Relaxed structures from a DFT study of Pd on Si's site paired with one Si vacancy in Pd2Si (P-62m)

They can include metastable forms and reference structures, such as a clean host or a free molecule. Learned potentials proposed many of the starting structures, and made any amorphous part.

A periodic cell (Pd91Si43), relaxed in r2SCAN:
134
Lattice="0 -11.2088 0 9.7071 5.6044 0 0 0 17.506" pbc="T T T"
Pd 1.562 -5.703 0.023
Pd 1.045 -1.476 0.026
Pd 3.964 -3.988 0.062
Si 9.639 1.865 0.057
Pd 5.569 -2.295 1.618
Pd 8.948 -0.002 1.585
Pd 8.359 3.436 1.641
Pd 2.152 -7.975 1.677
Pd 5.794 -5.646 1.721
Pd 8.331 -3.44 1.701
Si 3.24 -1.924 1.669
Si 6.448 0.018 1.706
Pd 2.547 0.312 1.692
Si 9.664 5.576 1.678
Si 3.28 -5.662 1.768
Pd 1.572 -3.578 1.816
Pd 5.121 2.139 1.756
Pd 1.366 -5.841 3.245
Pd 4.064 -3.846 3.16
Pd 0.758 -9.727 3.427
Si 6.477 -3.778 3.436
Pd 1.004 -1.415 3.405
Pd 4.648 -0.269 3.443
Pd 7.317 1.49 3.444
Pd 8.009 -5.691 3.504
Si 9.618 -1.951 3.525
Pd 7.373 -1.412 3.48
Si 3.26 1.874 3.471
Si 6.466 3.7 3.505
Pd 4.114 -7.054 3.567
Si 0.974 -3.71 4.338
Pd 1.889 -7.835 5.227
Pd 5.764 -5.462 5.206
Pd 2.865 -5.035 5.158
Pd 8.386 -3.446 5.226
Pd 5.535 -2.472 5.238
Pd 2.843 -2.344 5.213
Si 0.073 -0.053 5.199
Si 6.423 -0.021 5.165
Pd 9.086 0.178 5.203
Pd 2.562 0.4 5.223
Pd 5.107 2.091 5.176
Pd 8.692 3.251 5.177
Si 6.391 -7.455 6.774
Pd 4.057 -7.057 6.829
Pd 8.009 -5.704 6.913
Si 9.688 -1.914 6.854
Pd 4.744 -0.114 6.946
Pd 7.243 1.536 6.934
Pd 0.755 -9.736 7.016
Si 3.234 -9.319 6.975
Si 6.534 -3.767 7.022
Pd 0.905 -1.489 7.023
Pd 7.417 -1.391 6.964
Si 9.652 1.854 7.078
Pd 1.381 -5.715 7.152
Pd 4.174 -4.065 7.194
Si 3.249 -1.899 7.547
Pd 2.114 -7.949 8.731
Pd 5.812 -5.799 8.706
Si 3.266 -5.702 8.679
Si 9.658 -5.63 8.734
Pd 1.828 -3.495 8.746
Pd 8.314 -3.451 8.717
Si 6.447 0.047 8.728
Pd 2.547 0.168 8.713
Pd 5.071 2.156 8.711
Pd 5.415 -2.226 8.756
Pd 8.934 0.181 8.803
Pd 8.433 3.373 8.765
Pd 1.531 -5.705 10.419
Pd 4.066 -4.101 10.41
Si 9.699 -1.874 10.45
Pd 0.758 -9.71 10.457
Si 3.223 -9.345 10.502
Si 6.449 -7.461 10.53
Pd 4.113 -7.08 10.535
Pd 7.981 -5.643 10.513
Si 6.486 -3.745 10.459
Pd 0.927 -1.46 10.468
Pd 7.393 -1.427 10.501
Pd 4.726 -0.084 10.497
Pd 7.215 1.529 10.531
Si 9.656 1.87 10.47
Si 3.236 -1.899 11.044
Pd 1.77 -3.528 12.15
Pd 1.985 -7.858 12.21
Si 3.217 -5.578 12.214
Pd 8.343 -3.441 12.242
Pd 5.376 -2.338 12.188
Si 0.003 -0.022 12.24
Si 6.434 -0.011 12.249
Pd 9.031 0.108 12.205
Pd 2.526 0.194 12.189
Pd 8.526 3.362 12.25
Pd 5.746 -5.505 12.261
Pd 5.082 2.127 12.296
Pd 0.781 -9.72 13.949
Pd 1.53 -5.681 13.948
Si 6.467 -3.757 13.948
Si 9.694 1.857 13.947
Si 3.213 -9.329 13.952
Si 6.437 -7.475 13.961
Pd 4.094 -7.046 13.983
Pd 7.985 -5.682 13.993
Pd 3.954 -4.005 13.98
Si 9.702 -1.878 13.963
Pd 1.002 -1.49 13.979
Pd 7.38 -1.42 13.952
Pd 4.673 -0.172 13.983
Pd 7.282 1.51 13.977
Si 3.199 -1.895 15.009
Pd 8.366 -3.43 15.648
Pd 1.997 -7.852 15.718
Si 3.208 -5.56 15.75
Pd 5.721 -5.474 15.714
Pd 5.417 -2.367 15.686
Si 0.03 -0.047 15.724
Si 6.421 -0.002 15.699
Pd 9.048 0.11 15.716
Pd 2.518 0.272 15.707
Pd 5.101 2.132 15.677
Pd 1.669 -3.567 15.751
Pd 8.562 3.344 15.752
Si 6.483 -7.461 17.428
Pd 4.149 -7.068 17.427
Pd 7.981 -5.613 17.4
Si 6.456 -3.759 17.424
Pd 7.383 -1.437 17.352
Pd 7.228 1.504 17.439
Si 3.267 1.863 17.425
Pd 0.751 -9.703 17.452
Si 9.698 -1.862 17.466
Pd 4.689 -0.157 17.458

A periodic cell (Pd91Si43), relaxed in r2SCAN:
134
Lattice="0 -11.2088 0 9.7071 5.6044 0 0 0 17.506" pbc="T T T"
Pd 2.037 -7.868 1.649
Pd 5.047 -2.037 1.598
Pd 2.538 -0.106 1.621
Si 6.45 0.058 1.647
Pd 5.823 -5.788 1.687
Si 3.263 -5.643 1.72
Pd 8.495 -3.365 1.685
Pd 2.138 -3.303 1.715
Pd 8.915 -0.214 1.653
Si 0.036 -0.042 1.659
Pd 5.33 2.298 1.667
Pd 8.252 3.486 1.722
Si 9.705 1.846 2.825
Pd 1.396 -5.641 3.221
Pd 4.285 -4.046 3.277
Pd 0.918 -9.778 3.429
Pd 8.058 -5.54 3.423
Si 9.674 -1.938 3.374
Si 3.268 -1.849 3.412
Pd 0.846 -1.547 3.443
Pd 7.194 -1.529 3.413
Pd 4.746 0.111 3.418
Si 6.453 -7.468 3.458
Pd 4.068 -7.062 3.517
Si 6.538 -3.759 3.541
Pd 7.422 1.425 3.463
Si 3.24 -9.267 3.568
Pd 1.853 -7.763 5.192
Pd 5.831 -5.594 5.192
Pd 2.986 -5.108 5.193
Pd 0.717 -3.704 5.193
Pd 8.505 -3.375 5.192
Pd 5.014 -2.108 5.193
Pd 9.037 -0.448 5.192
Si 0.03 -0.05 5.192
Pd 2.565 -0.132 5.192
Si 6.481 -0.02 5.192
Pd 5.309 2.251 5.192
Pd 8.138 3.545 5.192
Si 3.24 -9.267 6.818
Si 6.537 -3.759 6.839
Si 6.453 -7.468 6.927
Pd 4.067 -7.062 6.867
Pd 0.845 -1.547 6.942
Pd 7.422 1.425 6.922
Pd 0.918 -9.778 6.956
Pd 8.058 -5.54 6.962
Si 9.674 -1.938 7.01
Si 3.268 -1.848 6.973
Pd 7.194 -1.529 6.972
Pd 4.746 0.111 6.967
Pd 4.285 -4.046 7.108
Pd 1.396 -5.641 7.164
Si 9.705 1.846 7.562
Pd 2.037 -7.868 8.736
Pd 5.823 -5.788 8.698
Si 3.262 -5.643 8.665
Pd 8.495 -3.365 8.7
Pd 2.138 -3.302 8.67
Pd 8.915 -0.215 8.732
Si 0.035 -0.043 8.726
Si 6.45 0.059 8.738
Pd 5.33 2.298 8.717
Pd 8.251 3.486 8.663
Pd 5.047 -2.037 8.787
Pd 2.537 -0.106 8.764
Si 0.01 -7.495 10.387
Pd 1.466 -5.482 10.422
Pd 8.023 -5.532 10.432
Pd 4.161 -4.186 10.388
Si 6.47 -3.743 10.393
Si 3.235 -1.83 10.438
Pd 0.882 -9.759 10.472
Si 3.218 -9.312 10.515
Pd 4.065 -7.092 10.505
Pd 0.742 -1.639 10.486
Pd 7.226 -1.518 10.46
Pd 4.762 0.124 10.51
Pd 7.49 1.473 10.515
Si 6.466 3.73 10.461
Si 0.002 -3.757 11.712
Pd 1.893 -7.736 12.207
Si 3.199 -5.575 12.198
Pd 5.804 -5.641 12.194
Pd 2.252 -3.257 12.165
Pd 8.495 -3.349 12.2
Pd 5.098 -2.174 12.181
Pd 9.028 -0.352 12.172
Pd 2.512 -0.095 12.211
Si 0.007 -0.031 12.217
Si 6.496 0.018 12.228
Pd 8.168 3.569 12.204
Pd 5.308 2.253 12.264
Pd 0.903 -9.742 13.945
Si 3.242 -9.32 13.945
Si 0.024 -7.482 13.946
Si 6.459 -7.47 13.946
Pd 4.048 -7.075 13.945
Pd 8.023 -5.517 13.946
Pd 1.455 -5.416 13.944
Pd 4.148 -4.171 13.946
Si 6.471 -3.743 13.947
Si 3.221 -1.855 13.946
Pd 0.746 -1.636 13.944
Pd 7.238 -1.516 13.946
Pd 4.746 0.038 13.945
Pd 7.553 1.43 13.944
Pd 5.309 2.253 15.626
Pd 1.892 -7.735 15.683
Si 3.199 -5.575 15.692
Pd 5.804 -5.641 15.697
Pd 2.251 -3.257 15.727
Pd 8.495 -3.349 15.691
Pd 5.098 -2.174 15.71
Pd 9.028 -0.35 15.719
Pd 2.512 -0.096 15.679
Si 0.008 -0.031 15.673
Si 6.496 0.019 15.662
Pd 8.171 3.567 15.687
Si 0.003 -3.758 16.197
Pd 0.882 -9.759 17.418
Si 3.218 -9.313 17.378
Pd 4.065 -7.092 17.386
Pd 0.743 -1.638 17.406
Pd 7.226 -1.518 17.431
Pd 4.762 0.124 17.381
Pd 7.488 1.473 17.377
Si 6.466 3.731 17.429
Si 0.009 -7.495 17.503
Pd 1.466 -5.483 17.469
Pd 8.024 -5.532 17.459
Pd 4.162 -4.186 17.503
Si 6.471 -3.743 17.494
Si 3.236 -1.831 17.453

A periodic cell (Pd91Si43), relaxed in r2SCAN:
134
Lattice="0 -11.2088 0 9.7071 5.6044 0 0 0 17.506" pbc="T T T"
Pd 4.12 -4.173 0.008
Pd 0.861 -1.449 0.035
Pd 1.546 -5.663 0.05
Si 9.692 1.867 0.146
Pd 8.918 -0.065 1.544
Pd 2.002 -3.374 1.638
Pd 5.233 -2.164 1.627
Si 0.002 -11.185 1.749
Pd 5.806 -5.745 1.724
Pd 8.421 -3.415 1.666
Si 6.474 0.075 1.731
Pd 8.313 3.433 1.683
Pd 2.146 -7.943 1.785
Si 3.285 -5.697 1.823
Pd 2.539 0.178 1.759
Pd 5.247 2.236 1.821
Si 3.205 -1.823 3.064
Pd 1.325 -5.588 3.157
Si 9.699 -1.861 3.211
Pd 4.17 -4.052 3.318
Pd 8.015 -5.585 3.434
Si 6.499 -3.753 3.392
Pd 7.33 -1.488 3.357
Pd 0.821 -9.645 3.549
Pd 0.833 -1.468 3.47
Pd 4.781 -0.082 3.506
Si 3.287 1.875 3.542
Si 6.493 3.664 3.462
Pd 7.495 1.408 3.57
Pd 4.138 -7.092 3.651
Pd 0.386 -3.767 5.004
Si 9.679 -5.612 5.228
Pd 2.835 -5.298 5.211
Pd 2.773 -2.59 5.237
Pd 5.529 -2.416 5.245
Pd 9.161 -0.659 5.233
Si 6.59 -0.114 5.223
Pd 2.579 0.259 5.24
Pd 5.207 2.1 5.242
Pd 5.825 -5.465 5.263
Pd 8.304 -3.434 5.258
Pd 8.059 3.6 5.258
Pd 4.063 -7.098 6.823
Pd 0.822 -9.696 6.948
Si 3.277 1.857 6.939
Si 6.407 -7.483 6.987
Pd 0.841 -1.487 6.989
Pd 4.793 -0.079 6.971
Pd 7.371 1.441 6.953
Pd 8.017 -5.577 7.076
Si 6.499 -3.746 7.09
Pd 7.323 -1.47 7.136
Pd 4.167 -4.08 7.159
Si 9.669 -1.926 7.235
Pd 1.366 -5.678 7.269
Si 9.705 1.874 7.285
Si 3.245 -1.831 7.404
Pd 2.129 -7.974 8.716
Si 3.292 -5.717 8.689
Pd 2.546 0.143 8.739
Pd 5.16 2.225 8.694
Si 0.013 -11.183 8.757
Pd 5.794 -5.792 8.763
Pd 1.967 -3.407 8.805
Pd 8.427 -3.409 8.825
Si 6.43 0.062 8.786
Pd 8.368 3.41 8.764
Pd 5.23 -2.179 8.86
Pd 8.916 0.043 8.895
Pd 1.53 -5.661 10.441
Pd 0.838 -9.715 10.549
Pd 7.999 -5.609 10.532
Pd 4.103 -4.167 10.47
Pd 0.864 -1.469 10.471
Pd 4.737 0.031 10.531
Pd 7.263 1.528 10.549
Si 9.689 1.861 10.527
Si 3.217 -9.33 10.619
Si 6.451 -7.447 10.603
Pd 4.077 -7.096 10.561
Si 6.47 -3.748 10.57
Si 3.25 -1.88 10.558
Si 9.677 -1.871 10.572
Pd 7.306 -1.482 10.573
Si 3.201 -5.584 12.243
Pd 1.935 -3.418 12.195
Pd 9.024 0.032 12.241
Pd 1.92 -7.787 12.277
Pd 5.774 -5.576 12.275
Pd 8.409 -3.416 12.298
Pd 5.165 -2.219 12.252
Si 0.002 -0.022 12.264
Pd 2.536 -0.022 12.255
Si 6.458 0.007 12.271
Pd 5.174 2.212 12.306
Pd 8.47 3.38 12.254
Pd 0.864 -9.739 13.996
Si 3.225 -9.329 14.003
Si 6.46 -7.472 14.013
Pd 4.068 -7.061 13.994
Pd 1.511 -5.584 14.003
Pd 7.997 -5.639 14.005
Pd 4.051 -4.119 14.005
Si 6.456 -3.745 14.024
Si 3.225 -1.88 14.006
Si 9.695 -1.863 14.012
Pd 0.872 -1.501 13.995
Pd 7.311 -1.474 14.007
Pd 4.741 -0.007 13.989
Pd 7.328 1.488 13.999
Si 9.704 1.871 14.025
Pd 1.939 -7.791 15.723
Pd 5.772 -5.6 15.718
Pd 8.435 -3.408 15.688
Pd 5.117 -2.19 15.74
Si 0.019 -0.025 15.736
Pd 2.541 -0.025 15.744
Si 6.441 0.016 15.728
Pd 5.178 2.212 15.692
Si 3.203 -5.591 15.762
Pd 1.912 -3.418 15.817
Pd 9.03 0.043 15.765
Pd 8.494 3.366 15.756
Si 3.22 -9.323 17.398
Si 6.482 -7.454 17.425
Pd 8.006 -5.586 17.443
Si 6.467 -3.751 17.42
Si 9.667 -1.861 17.413
Pd 7.277 -1.502 17.389
Pd 7.277 1.51 17.446
Pd 0.84 -9.699 17.457
Pd 4.101 -7.102 17.459
Si 3.244 -1.88 17.479
Pd 4.736 0.045 17.494

A periodic cell (Pd91Si43), relaxed in r2SCAN:
134
Lattice="0 -11.2088 0 9.7071 5.6044 0 0 0 17.506" pbc="T T T"
Pd 1.547 -5.673 0.029
Si 3.235 -1.88 0.037
Pd 0.829 -1.5 0.035
Pd 4.758 0.044 0.027
Pd 4.121 -4.154 0.056
Si 9.684 1.832 0.132
Pd 8.967 -0.049 1.616
Pd 2.154 -7.979 1.714
Pd 5.812 -5.815 1.746
Pd 1.926 -3.453 1.684
Pd 8.401 -3.392 1.694
Pd 5.331 -2.164 1.654
Pd 2.524 0.086 1.71
Pd 8.259 3.444 1.699
Si 9.653 5.568 1.736
Si 3.284 -5.714 1.801
Si 6.537 0.079 1.773
Pd 5.297 2.265 1.827
Si 3.199 -1.865 3.022
Pd 1.382 -5.717 3.222
Pd 4.196 -4.039 3.272
Pd 0.826 -9.757 3.434
Si 0.001 -7.53 3.418
Si 6.526 -3.705 3.426
Pd 8.001 -5.56 3.482
Pd 0.806 -1.528 3.476
Pd 7.411 -1.425 3.487
Pd 4.751 -0.083 3.469
Si 3.267 1.865 3.483
Si 6.475 3.697 3.542
Pd 4.08 -7.097 3.644
Pd 7.481 1.443 3.613
Pd 0.358 -3.934 4.972
Pd 2.901 -5.175 5.223
Pd 2.755 -2.542 5.241
Pd 5.523 -2.409 5.244
Si 0.014 -0.023 5.232
Si 6.488 -0.038 5.22
Pd 2.579 0.301 5.238
Pd 5.152 2.101 5.243
Pd 1.738 -7.793 5.253
Pd 5.798 -5.492 5.263
Pd 8.524 -3.335 5.25
Pd 8.138 3.592 5.285
Si 6.39 -7.446 6.939
Pd 4.021 -7.093 6.851
Pd 7.323 1.471 6.942
Pd 0.836 -9.79 7.049
Pd 8 -5.527 7.039
Pd 0.836 -1.516 7.008
Pd 7.412 -1.402 7.007
Pd 4.766 -0.083 7.004
Si 3.254 1.859 6.996
Si 6.532 -3.682 7.052
Si 9.698 -1.976 7.063
Pd 1.33 -5.702 7.172
Pd 4.197 -4.06 7.205
Si 9.656 1.869 7.241
Si 3.249 -1.869 7.454
Pd 5.792 -5.847 8.75
Si 3.242 -5.707 8.688
Pd 5.155 2.228 8.707
Pd 8.311 3.44 8.744
Pd 2.079 -7.938 8.766
Si 9.666 -5.613 8.777
Pd 1.905 -3.463 8.787
Pd 8.427 -3.362 8.8
Pd 5.339 -2.182 8.837
Pd 2.54 0.069 8.791
Si 6.477 0.053 8.765
Pd 8.938 0.078 8.858
Pd 4.104 -4.151 10.429
Pd 0.83 -9.735 10.54
Pd 1.521 -5.655 10.48
Pd 7.979 -5.581 10.536
Si 3.239 -1.879 10.521
Pd 0.831 -1.502 10.476
Pd 4.753 0.02 10.509
Si 3.219 -9.338 10.604
Si 6.445 -7.447 10.6
Pd 4.068 -7.091 10.561
Si 6.475 -3.714 10.57
Si 9.697 -1.877 10.556
Pd 7.343 -1.455 10.588
Pd 7.266 1.526 10.55
Si 9.674 1.845 10.563
Si 3.222 -5.575 12.243
Pd 1.966 -3.403 12.201
Pd 5.165 -2.216 12.235
Pd 2.536 -0.049 12.231
Pd 1.93 -7.804 12.284
Pd 5.767 -5.56 12.262
Pd 8.438 -3.399 12.308
Si 6.446 0.009 12.276
Pd 9.023 0.038 12.276
Pd 5.156 2.201 12.299
Pd 8.432 3.399 12.263
Si 9.705 5.581 12.265
Pd 0.881 -9.762 14.004
Si 3.229 -9.33 14.007
Si 6.459 -7.465 14.02
Pd 4.08 -7.058 14.004
Pd 1.53 -5.586 13.999
Pd 7.99 -5.622 14.006
Pd 4.064 -4.111 14.006
Si 6.458 -3.737 14.025
Si 3.216 -1.884 14.01
Si 9.702 -1.87 14.014
Pd 0.86 -1.51 13.997
Pd 7.299 -1.477 14.008
Pd 4.727 -0.016 13.994
Pd 7.314 1.488 14.004
Si 9.702 1.859 14.033
Pd 1.936 -7.803 15.723
Pd 5.768 -5.568 15.732
Pd 8.452 -3.394 15.687
Si 0.013 -0.034 15.741
Si 6.433 0.007 15.732
Pd 9.039 0.026 15.737
Pd 5.175 2.194 15.703
Pd 8.456 3.381 15.747
Si 3.216 -5.576 15.767
Pd 1.936 -3.414 15.812
Pd 5.119 -2.187 15.769
Pd 2.543 -0.065 15.78
Si 3.217 -9.341 17.385
Pd 4.107 -7.105 17.437
Pd 7.986 -5.573 17.442
Si 6.474 -3.719 17.432
Pd 7.319 -1.474 17.395
Pd 7.298 1.489 17.447
Si 6.482 3.741 17.417
Pd 0.822 -9.729 17.467
Si 9.686 -1.873 17.464

A periodic cell (Pd91Si43), relaxed in r2SCAN:
134
Lattice="0 -11.2088 0 9.7071 5.6044 0 0 0 17.506" pbc="T T T"
Pd 0.899 -9.676 0.048
Pd 0.746 -1.596 0.012
Pd 7.546 1.484 0.005
Pd 4.065 -7.068 0.105
Pd 1.465 -5.401 0.052
Si 0.019 -3.738 1.311
Pd 8.966 -0.416 1.631
Si 9.687 -5.597 1.74
Pd 5.846 -5.449 1.717
Pd 8.37 -3.371 1.708
Pd 2.327 -3.128 1.695
Pd 5.154 -2.176 1.734
Pd 2.533 -0.069 1.73
Si 6.508 -0.006 1.727
Pd 5.41 2.216 1.712
Pd 8.157 3.597 1.723
Pd 1.833 -7.568 1.855
Si 3.196 -5.472 1.85
Si 3.266 -9.294 3.014
Pd 4.193 -7.104 3.327
Pd 0.877 -9.687 3.449
Pd 0.906 -4.819 3.376
Si 0.013 -7.428 3.468
Pd 8.036 -5.502 3.527
Si 3.268 -1.778 3.484
Pd 0.73 -1.586 3.45
Pd 7.24 -1.489 3.512
Pd 4.784 0.119 3.499
Pd 7.639 1.424 3.495
Si 6.533 3.721 3.5
Pd 4.146 -4.126 3.562
Si 6.457 -3.73 3.589
Pd 2.679 -5.855 5.117
Pd 2.664 -8.526 5.193
Pd 5.786 -5.712 5.245
Si 0.056 0.017 5.249
Pd 5.499 2.35 5.242
Pd 8.496 -3.327 5.262
Pd 2.279 -3.102 5.266
Pd 5.124 -2.108 5.27
Pd 9.087 -0.466 5.302
Pd 2.53 -0.188 5.259
Si 6.526 0.061 5.255
Pd 8.236 3.564 5.261
Si 0.064 -3.805 5.517
Pd 4.112 -4.16 6.934
Si 6.428 -3.735 6.943
Pd 0.879 -9.673 7.024
Pd 8.015 -5.512 7.006
Pd 0.723 -1.591 7.014
Pd 4.783 0.106 6.997
Pd 7.613 1.44 6.974
Si 6.534 3.735 7.048
Pd 4.149 -7.086 7.075
Si 3.24 -1.818 7.062
Pd 7.244 -1.498 7.051
Pd 1.198 -5.245 7.219
Si 9.694 -1.821 7.189
Si 3.268 -9.305 7.36
Pd 1.91 -7.679 8.714
Si 9.685 -5.612 8.735
Si 3.224 -5.511 8.666
Pd 2.523 -0.086 8.718
Pd 5.393 2.262 8.732
Pd 5.811 -5.503 8.774
Pd 8.423 -3.363 8.802
Pd 2.188 -3.196 8.829
Pd 5.098 -2.17 8.757
Si 6.487 0.025 8.76
Pd 8.266 3.498 8.825
Pd 8.932 -0.184 8.935
Si 9.703 1.898 10.314
Pd 4.084 -7.069 10.433
Pd 0.897 -9.706 10.461
Pd 1.539 -5.522 10.456
Pd 0.81 -1.462 10.512
Pd 4.738 0.068 10.482
Si 3.24 -9.294 10.551
Si 6.489 -7.436 10.553
Pd 8.017 -5.534 10.559
Pd 4.122 -4.135 10.573
Si 6.457 -3.744 10.568
Si 9.675 -1.85 10.567
Si 3.235 -1.846 10.602
Pd 7.207 -1.515 10.579
Pd 7.353 1.488 10.562
Pd 1.931 -7.754 12.213
Si 3.211 -5.61 12.239
Pd 9.041 -0.041 12.243
Pd 5.217 2.262 12.25
Si 0.029 -11.171 12.262
Pd 5.779 -5.682 12.255
Pd 1.942 -3.365 12.264
Pd 8.521 -3.331 12.263
Pd 5.079 -2.12 12.303
Pd 2.547 -0.008 12.253
Si 6.436 0.037 12.269
Pd 8.403 3.443 12.284
Pd 0.905 -9.691 14.02
Si 3.233 -9.301 13.991
Si 6.484 -7.441 13.96
Pd 4.057 -7.092 14.017
Pd 1.536 -5.566 14.005
Pd 8.006 -5.51 13.978
Pd 4.123 -4.163 13.971
Si 6.458 -3.715 13.974
Si 3.223 -1.862 13.987
Si 9.698 -1.832 13.973
Pd 0.832 -1.452 14.01
Pd 7.272 -1.474 13.976
Pd 4.738 0.09 14.05
Pd 7.355 1.481 13.985
Si 0.008 -3.705 14.167
Pd 5.782 -5.678 15.74
Pd 2.074 -3.311 15.682
Pd 8.502 -3.343 15.717
Pd 5.126 -2.165 15.682
Pd 9.036 -0.116 15.689
Pd 8.288 3.495 15.667
Pd 1.927 -7.715 15.818
Si 3.212 -5.593 15.783
Si 0.018 0.01 15.765
Pd 2.507 -0.044 15.801
Si 6.508 0.068 15.755
Pd 5.322 2.297 15.812
Si 3.262 -9.307 17.37
Si 6.489 -7.447 17.449
Pd 8.03 -5.529 17.432
Pd 4.132 -4.148 17.433
Si 6.466 -3.737 17.406
Si 3.239 -1.847 17.361
Si 9.699 -1.84 17.373
Pd 7.224 -1.505 17.399
Pd 4.762 0.048 17.479
